Relaxed structures from a DFT study of these cases:
- bulk wurtzite Al0.67Sc0.33N; ordered alloy with zigzag chains of the rarer cation, stress-free
- bulk rock-salt TaN; stress-free
- a shorted capacitor of wurtzite Al0.67Sc0.33N (0001) between Ta-ended TaN(111) electrodes; 8 cation planes thick, ordered alloy with zigzag chains of the rarer cation, rock-salt TaN strained to fit the film, abrupt single-domain model

They can include metastable forms, forms that only their symmetry keeps from distorting, and reference structures, such as a clean host or a free molecule. Many lattices were held, and may come from another functional. Learned potentials proposed many of the starting structures, and made any amorphous part.

A periodic stack of film and electrode (16 Al, 33 N, 8 Sc and 12 Ta atoms), relaxed in r2SCAN+rVV10 with its third lattice vector free:
69
Lattice="5.6364 0 0 -2.8182 4.9051 0 1.0253 1.453 29.1668" pbc="T T T"
Al 0.036 3.193 0
N 2.941 1.738 1.825
N 0.121 3.074 1.875
N 2.711 4.854 2.118
Al 4.707 1.634 2.45
Sc -0.833 4.865 2.352
Al 1.902 3.164 2.454
N 4.626 1.738 4.335
N 1.813 3.057 4.337
N -0.76 4.853 4.545
Sc 2.775 4.852 4.784
Al 2.859 1.63 4.93
Al 0.04 3.167 4.924
N 2.934 1.733 6.809
N 0.116 3.065 6.809
N 2.696 4.852 6.999
Sc -0.85 4.853 7.264
Al 4.709 1.626 7.387
Al 1.893 3.172 7.388
N 4.631 1.73 9.274
N 1.818 3.068 9.275
N -0.768 4.855 9.461
Sc 2.782 4.853 9.736
Al 0.036 3.175 9.841
Al 2.855 1.624 9.859
N 0.111 3.072 11.721
N 2.93 1.72 11.754
N 2.703 4.848 11.933
Sc -0.852 4.838 12.226
Al 4.722 1.628 12.309
Al 1.881 3.174 12.309
N 4.654 1.74 14.189
N 1.793 3.072 14.189
N -0.767 4.84 14.453
Al 2.869 1.649 14.721
Sc 2.751 4.848 14.7
Al 0.046 3.154 14.833
N 2.979 1.794 16.562
N 0.149 3.066 16.783
N 2.692 4.87 16.869
Sc -0.826 4.926 16.983
Al 4.67 1.619 17.277
Al 1.973 3.159 17.274
Ta 0.027 3.241 19.316
Ta 2.851 4.862 19.284
Ta 2.845 1.597 19.588
N 0.81 1.607 20.549
N 3.85 3.373 20.565
N 1.114 4.63 20.651
Ta 4.632 1.567 21.689
Ta -0.835 4.953 21.687
Ta 2.012 3.049 21.849
N 2.877 4.83 22.948
N 0.038 3.202 22.955
N 3.091 1.187 23.124
Ta 1.143 1.542 24.056
Ta 3.749 3.05 24.086
Ta 1.094 4.661 24.491
N 4.921 1.471 25.285
N -0.893 4.705 25.291
N 2 2.944 25.534
Ta 2.951 1.458 26.579
Ta 5.599 3.003 26.574
Ta 3.047 4.706 26.551
N 0.065 3.194 28.589
N 2.808 4.509 28.567
N 0.264 6.293 28.77
Al 3.885 3.062 29.081
Sc 3.818 6.284 29.059
